Relaxed structures from a DFT study of the bcc Mo(110) / CsCl-type ScAl(110) junction

They can include metastable forms and reference structures, such as a clean host or a free molecule. Learned potentials proposed many of the starting structures, and made any amorphous part.

The stack (20 Al, 45 Mo and 20 Sc atoms), relaxed in r2SCAN under constraints:
85
Lattice="8.2208 0 0 -2.7403 7.7506 0 0 0 34" pbc="T T F"
Mo 0.913 1.292 6.5
Mo 3.654 1.292 6.5
Mo 6.394 1.292 6.5
Mo 0 3.875 6.5
Mo 2.74 3.875 6.5
Mo 5.481 3.875 6.5
Mo -0.913 6.459 6.5
Mo 1.827 6.459 6.5
Mo 4.567 6.459 6.5
Mo 0 0 8.719
Mo 2.74 0 8.719
Mo 5.481 0 8.719
Mo -0.913 2.584 8.719
Mo 1.827 2.584 8.719
Mo 4.567 2.584 8.719
Mo -1.827 5.167 8.719
Mo 0.913 5.167 8.719
Mo 3.654 5.167 8.719
Mo 0.913 1.292 10.937
Mo 3.652 1.296 10.938
Mo 6.396 1.287 10.938
Mo 0.004 3.875 10.937
Mo 2.74 3.875 10.945
Mo -0.917 6.46 10.937
Mo 4.568 6.459 10.945
Mo 5.477 3.878 10.955
Mo 1.831 6.456 10.955
Mo 2.724 0.012 13.147
Mo -0.896 2.572 13.147
Mo 4.592 2.593 13.147
Mo 6.393 5.142 13.147
Mo 0.914 5.192 13.147
Mo 2.716 7.742 13.147
Mo 1.829 2.586 13.152
Mo 3.654 5.167 13.236
Mo 5.479 7.748 13.153
Mo 3.611 1.333 15.307
Mo 6.437 1.251 15.307
Mo 0.053 3.852 15.307
Mo -0.967 6.482 15.308
Mo 0.914 1.292 15.407
Mo 5.605 3.786 15.427
Mo 2.801 3.956 15.358
Mo 4.507 6.379 15.359
Mo 1.702 6.548 15.427
Al 2.509 0.164 17.433
Al -0.68 2.42 17.433
Sc 5.025 1.292 17.785
Sc 2.106 2.976 17.766
Al 4.75 4.394 17.811
Sc -0.45 5.168 17.787
Al 2.565 5.94 17.809
Sc 5.206 7.359 17.766
Sc 0.917 1.293 20.121
Sc 6.423 3.214 20.117
Sc 0.893 7.124 20.116
Al 6.397 0.301 20.222
Al 3.657 2.288 20.222
Al 0.941 4.208 20.224
Al -1.845 6.129 20.223
Sc 3.658 5.17 20.282
Al 2.29 0.33 22.551
Sc 5.031 1.298 22.595
Al -0.449 2.267 22.551
Sc 2.289 3.233 22.611
Al 5.059 4.186 22.586
Sc -0.449 5.174 22.596
Al 2.263 6.162 22.586
Sc 5.032 7.114 22.61
Al 6.402 0.33 24.985
Sc 0.921 1.299 24.985
Al 3.661 2.268 24.985
Sc 6.402 3.237 24.985
Al 0.921 4.205 24.985
Sc 3.661 5.174 24.985
Al -1.819 6.143 24.985
Sc 0.921 7.112 24.985
Al 2.291 0.33 27.372
Sc 5.031 1.299 27.372
Al -0.449 2.268 27.372
Sc 2.291 3.237 27.372
Al 5.031 4.205 27.372
Sc -0.449 5.174 27.372
Al 2.291 6.143 27.372
Sc 5.031 7.112 27.372

The stack (20 Al, 45 Mo and 20 Sc atoms), relaxed in r2SCAN under constraints:
85
Lattice="8.2208 0 0 -2.7403 7.7506 0 0 0 34" pbc="T T F"
Mo 0.913 1.292 6.5
Mo 3.654 1.292 6.5
Mo 6.394 1.292 6.5
Mo 0 3.875 6.5
Mo 2.74 3.875 6.5
Mo 5.481 3.875 6.5
Mo -0.913 6.459 6.5
Mo 1.827 6.459 6.5
Mo 4.567 6.459 6.5
Mo 0 0 8.719
Mo 2.74 0 8.719
Mo 5.481 0 8.719
Mo -0.913 2.584 8.719
Mo 1.827 2.584 8.719
Mo 4.567 2.584 8.719
Mo -1.827 5.167 8.719
Mo 0.913 5.167 8.719
Mo 3.654 5.167 8.719
Mo 0.909 1.294 10.944
Mo 3.655 1.293 10.942
Mo 6.404 1.293 10.945
Mo -0.003 3.879 10.946
Mo 2.738 3.885 10.94
Mo 5.483 3.878 10.946
Mo -0.921 6.453 10.937
Mo 1.83 6.455 10.944
Mo 4.569 6.459 10.948
Mo 2.748 0.006 13.133
Mo 4.566 2.592 13.124
Mo 1.779 2.611 13.157
Mo 7.292 2.594 13.183
Mo 0.902 5.172 13.169
Mo 3.664 5.162 13.174
Mo 6.392 5.165 13.165
Mo -2.73 7.739 13.173
Mo 2.783 7.725 13.173
Mo 3.622 1.263 15.129
Mo 2.708 3.904 15.348
Mo 6.4 1.246 15.359
Mo 0.914 1.401 15.353
Mo 5.432 3.8 15.409
Mo 4.667 6.425 15.448
Mo -0.881 6.497 15.378
Mo 1.91 6.502 15.356
Mo -0.056 3.947 15.461
Al 6.378 5.164 17.493
Sc 3.877 1.523 17.589
Al 1.437 3.043 17.576
Al 3.367 7.371 17.634
Al 3.774 4.611 17.653
Sc 0.868 0.209 17.811
Sc 6.866 2.431 17.832
Sc 0.871 5.873 17.813
Al 5.031 3.278 19.975
Al 2.432 5.203 20.139
Sc 5.121 6.14 20.076
Sc 5.121 0.417 20.192
Sc 2.341 2.342 20.171
Sc -0.365 4.246 20.198
Al -0.33 7.202 20.197
Al -0.329 1.286 20.311
Sc 3.783 4.237 22.54
Al 3.807 7.166 22.546
Sc 1.048 0.361 22.625
Al 3.748 1.337 22.578
Sc 6.463 2.345 22.562
Al 1.019 3.26 22.595
Al -1.716 5.252 22.563
Sc 1.062 6.168 22.565
Sc 5.131 0.361 24.976
Al -0.35 1.33 24.976
Sc 2.39 2.299 24.976
Al 5.131 3.268 24.976
Sc -0.35 4.237 24.976
Al 2.39 5.206 24.976
Sc 5.131 6.174 24.976
Al -0.35 7.143 24.976
Sc 1.02 0.361 27.362
Al 3.76 1.33 27.362
Sc 6.501 2.299 27.362
Al 1.02 3.268 27.362
Sc 3.76 4.237 27.362
Al -1.72 5.206 27.362
Sc 1.02 6.174 27.362
Al 3.76 7.143 27.362

The stack (20 Al, 45 Mo and 20 Sc atoms), relaxed in r2SCAN under constraints:
85
Lattice="8.2208 0 0 -2.7403 7.7506 0 0 0 34" pbc="T T F"
Mo 0.913 1.292 6.5
Mo 3.654 1.292 6.5
Mo 6.394 1.292 6.5
Mo 0 3.875 6.5
Mo 2.74 3.875 6.5
Mo 5.481 3.875 6.5
Mo -0.913 6.459 6.5
Mo 1.827 6.459 6.5
Mo 4.567 6.459 6.5
Mo 0 0 8.719
Mo 2.74 0 8.719
Mo 5.481 0 8.719
Mo -0.913 2.584 8.719
Mo 1.827 2.584 8.719
Mo 4.567 2.584 8.719
Mo -1.827 5.167 8.719
Mo 0.913 5.167 8.719
Mo 3.654 5.167 8.719
Mo 0.913 1.291 10.946
Mo 6.398 1.291 10.938
Mo 2.741 3.876 10.946
Mo 5.477 3.876 10.938
Mo -0.915 6.463 10.938
Mo 1.829 6.454 10.938
Mo 4.567 6.459 10.938
Mo 3.65 1.295 10.955
Mo 0.004 3.872 10.955
Mo 2.767 0.008 13.149
Mo -0.912 2.608 13.148
Mo 4.568 2.558 13.149
Mo 0.89 5.157 13.148
Mo 6.378 5.178 13.147
Mo 2.759 7.738 13.147
Mo 0.003 0.001 13.154
Mo 1.828 2.583 13.237
Mo 3.654 5.164 13.155
Mo 6.449 1.268 15.308
Mo 5.429 3.898 15.31
Mo 1.871 6.417 15.309
Mo -0.954 6.499 15.308
Mo 3.781 1.202 15.428
Mo 0.976 1.371 15.36
Mo 2.681 3.794 15.362
Mo -0.124 3.963 15.428
Mo 4.569 6.458 15.409
Al 6.166 5.331 17.433
Al 2.976 7.587 17.435
Sc 0.281 0.393 17.768
Al 2.926 1.812 17.812
Sc 5.949 2.584 17.789
Al 0.743 3.359 17.809
Sc 3.383 4.776 17.769
Sc 0.46 6.461 17.788
Sc 4.598 0.632 20.117
Sc -0.931 4.542 20.115
Sc 4.573 6.462 20.12
Al 7.338 1.624 20.227
Al 4.553 3.545 20.225
Al 1.831 5.468 20.223
Al -0.91 7.455 20.224
Sc 1.835 2.588 20.281
Al 5.961 5.518 22.549
Al 3.223 7.455 22.55
Sc 0.478 0.668 22.612
Al 3.25 1.624 22.584
Sc 5.961 2.609 22.596
Al 0.454 3.6 22.583
Sc 3.221 4.549 22.608
Sc 0.479 6.485 22.595
Sc 4.583 0.661 24.983
Al 7.323 1.629 24.983
Sc 1.843 2.598 24.983
Al 4.583 3.567 24.983
Sc -0.897 4.536 24.983
Al 1.843 5.505 24.983
Sc 4.583 6.474 24.983
Al -0.897 7.442 24.983
Sc 0.473 0.661 27.37
Al 3.213 1.629 27.37
Sc 5.953 2.598 27.37
Al 0.473 3.567 27.37
Sc 3.213 4.536 27.37
Al 5.953 5.505 27.37
Sc 0.473 6.474 27.37
Al 3.213 7.442 27.37

The stack (20 Al, 45 Mo and 20 Sc atoms), relaxed in r2SCAN under constraints:
85
Lattice="8.2208 0 0 -2.7403 7.7506 0 0 0 34" pbc="T T F"
Mo 0.913 1.292 6.5
Mo 3.654 1.292 6.5
Mo 6.394 1.292 6.5
Mo 0 3.875 6.5
Mo 2.74 3.875 6.5
Mo 5.481 3.875 6.5
Mo -0.913 6.459 6.5
Mo 1.827 6.459 6.5
Mo 4.567 6.459 6.5
Mo 0 0 8.719
Mo 2.74 0 8.719
Mo 5.481 0 8.719
Mo -0.913 2.584 8.719
Mo 1.827 2.584 8.719
Mo 4.567 2.584 8.719
Mo -1.827 5.167 8.719
Mo 0.913 5.167 8.719
Mo 3.654 5.167 8.719
Mo 0.912 1.291 10.939
Mo 3.652 1.292 10.945
Mo 6.392 1.291 10.942
Mo -0.005 3.874 10.949
Mo 2.742 3.876 10.942
Mo 5.485 3.877 10.941
Mo -0.914 6.46 10.945
Mo 1.827 6.457 10.939
Mo 4.571 6.457 10.949
Mo 1.813 2.589 13.15
Mo 3.661 5.174 13.141
Mo 0.01 7.741 13.141
Mo -0.91 2.603 13.175
Mo 4.568 2.562 13.162
Mo -1.821 5.16 13.192
Mo 0.901 5.16 13.162
Mo 2.743 7.744 13.152
Mo 5.469 7.746 13.157
Mo 0.966 1.317 15.279
Mo 3.701 1.325 15.344
Mo 2.719 3.882 15.28
Mo 5.476 3.92 15.341
Mo 1.801 6.417 15.34
Mo 6.367 1.237 15.383
Mo -0.905 6.451 15.357
Mo 4.578 6.505 15.39
Mo -0.068 3.788 15.5
Al 1.937 2.658 17.443
Al 3.675 4.953 17.413
Sc 2.782 0.109 17.633
Al 6.264 5.339 17.581
Al 2.806 7.437 17.574
Sc -0.097 0.616 17.755
Sc 5.16 2.494 17.809
Sc 0.887 5.187 17.91
Al -1.102 6.63 20.004
Sc 4.378 5.621 20.116
Sc 1.607 1.736 20.231
Sc -1.092 3.711 20.205
Al 6.959 0.915 20.303
Sc 1.617 7.488 20.29
Al 4.34 2.718 20.534
Al 1.761 4.555 20.508
Al 5.562 4.436 22.627
Sc -2.581 7.384 22.617
Al 2.878 0.638 22.682
Al 0.128 2.569 22.66
Sc 0.068 5.51 22.684
Al 2.877 6.341 22.661
Sc 5.649 1.535 22.799
Sc 2.868 3.494 22.83
Al 7.015 0.651 25.11
Sc 1.534 1.62 25.11
Al 4.274 2.589 25.11
Sc -1.206 3.558 25.11
Al 1.534 4.526 25.11
Sc 4.274 5.495 25.11
Al -1.206 6.464 25.11
Sc 1.534 7.433 25.11
Al 2.904 0.651 27.496
Sc 5.644 1.62 27.496
Al 0.164 2.589 27.496
Sc 2.904 3.558 27.496
Al 5.644 4.526 27.496
Sc 0.164 5.495 27.496
Al 2.904 6.464 27.496
Sc -2.576 7.433 27.496

One of the parted halves (45 Mo atoms), relaxed in r2SCAN with the first 18 atoms held:
45
Lattice="8.2208 0 0 -2.7403 7.7506 0 0 0 34" pbc="T T F"
Mo 0.913 1.292 6.5
Mo 3.654 1.292 6.5
Mo 6.394 1.292 6.5
Mo 0 3.875 6.5
Mo 2.74 3.875 6.5
Mo 5.481 3.875 6.5
Mo -0.913 6.459 6.5
Mo 1.827 6.459 6.5
Mo 4.567 6.459 6.5
Mo 0 0 8.719
Mo 2.74 0 8.719
Mo 5.481 0 8.719
Mo -0.913 2.584 8.719
Mo 1.827 2.584 8.719
Mo 4.567 2.584 8.719
Mo -1.827 5.167 8.719
Mo 0.913 5.167 8.719
Mo 3.654 5.167 8.719
Mo 0.913 1.292 10.942
Mo 3.654 1.292 10.942
Mo 6.394 1.292 10.942
Mo 0 3.875 10.942
Mo 2.741 3.876 10.942
Mo 5.48 3.875 10.942
Mo -0.913 6.459 10.942
Mo 1.827 6.459 10.942
Mo 4.567 6.459 10.942
Mo 0 0.001 13.176
Mo 2.741 0 13.176
Mo 5.481 0.001 13.176
Mo -0.913 2.584 13.176
Mo 1.827 2.584 13.176
Mo 4.568 2.584 13.176
Mo -1.826 5.168 13.176
Mo 0.914 5.168 13.176
Mo 3.654 5.168 13.176
Mo 0.914 1.292 15.281
Mo 3.655 1.293 15.281
Mo 6.394 1.293 15.281
Mo 0 3.877 15.281
Mo 2.741 3.876 15.281
Mo 5.481 3.876 15.281
Mo -0.913 6.46 15.281
Mo 1.827 6.46 15.281
Mo 4.568 6.459 15.28

One of the parted halves (20 Al and 20 Sc atoms), relaxed in r2SCAN with the first 16 atoms held:
40
Lattice="8.2208 0 0 -2.7403 7.7506 0 0 0 34" pbc="T T F"
Al 6.402 0.33 24.985
Sc 0.921 1.299 24.985
Al 3.661 2.268 24.985
Sc 6.402 3.237 24.985
Al 0.921 4.205 24.985
Sc 3.661 5.174 24.985
Al -1.819 6.143 24.985
Sc 0.921 7.112 24.985
Al 2.291 0.33 27.372
Sc 5.031 1.299 27.372
Al -0.449 2.268 27.372
Sc 2.291 3.237 27.372
Al 5.031 4.205 27.372
Sc -0.449 5.174 27.372
Al 2.291 6.143 27.372
Sc 5.031 7.112 27.372
Sc 4.86 1.057 17.637
Sc 2.119 2.994 17.637
Sc -0.621 4.932 17.637
Sc 4.86 6.87 17.637
Al 2.096 0.054 17.901
Al -0.645 1.992 17.901
Al 4.836 3.929 17.901
Al 2.095 5.867 17.901
Al 6.437 0.38 20.038
Al 3.696 2.317 20.037
Al 0.956 4.255 20.038
Al -1.784 6.193 20.038
Sc 0.944 1.331 20.294
Sc 6.425 3.269 20.294
Sc 3.684 5.206 20.294
Sc 0.944 7.144 20.295
Sc 5.028 1.295 22.54
Sc 2.288 3.232 22.54
Sc -0.452 5.17 22.54
Sc 5.028 7.107 22.54
Al 2.288 0.326 22.655
Al -0.452 2.264 22.655
Al 5.029 4.202 22.655
Al 2.288 6.139 22.655
